Relaxed crystal structures

Sc3Hf4N8 (C2/m), relaxed in r2SCAN+rVV10:
{"group": "C2/m", "cell": {"a": 8.916, "b": 8.978, "c": 6.343, "beta": 134.64}, "sites": [["Sc", "2a", 0, 0, 0], ["Sc", "4e", 0.25, 0.25, 0], ["Hf", "2b", 0, 0.5, 0], ["Hf", "2d", 0, 0.5, 0.5], ["Hf", "4f", 0.25, 0.25, 0.5], ["N", "4g", 0, 0.2515, 0], ["N", "4h", 0, 0.2597, 0.5], ["N", "4i", 0.26, 0, 0.505], ["N", "4i", 0.2656, 0, 0.024]]}

Sc5HfN4 (C2/m), relaxed in r2SCAN+rVV10:
{"group": "C2/m", "cell": {"a": 13.861, "b": 3.198, "c": 6.44, "beta": 103.44}, "sites": [["Sc", "2a", 0, 0, 0], ["Sc", "4i", 0.3327, 0, 0.6512], ["Sc", "4i", 0.3367, 0, 0.1832], ["Hf", "2c", 0, 0, 0.5], ["N", "4i", 0.1667, 0, 0.5859], ["N", "4i", 0.4997, 0, 0.2516]]}

ScHf5N4 (C2/m), relaxed in r2SCAN+rVV10:
{"group": "C2/m", "cell": {"a": 13.592, "b": 3.22, "c": 6.484, "beta": 104.27}, "sites": [["Sc", "2a", 0, 0, 0], ["Hf", "2c", 0, 0, 0.5], ["Hf", "4i", 0.3293, 0, 0.6779], ["Hf", "4i", 0.3376, 0, 0.1567], ["N", "4i", 0.1673, 0, 0.0822], ["N", "4i", 0.4956, 0, 0.7466]]}

Hf3N2 (P63mc), relaxed in r2SCAN+rVV10:
{"group": "P6_3mc", "cell": {"a": 3.186, "c": 15.643}, "sites": [["Hf", "2b", "1/3", "2/3", 0], ["N", "2a", 0, 0, 0.0888], ["Hf", "2b", "1/3", "2/3", 0.6679], ["N", "2b", "1/3", "2/3", 0.2512], ["Hf", "2a", 0, 0, 0.3381]]}
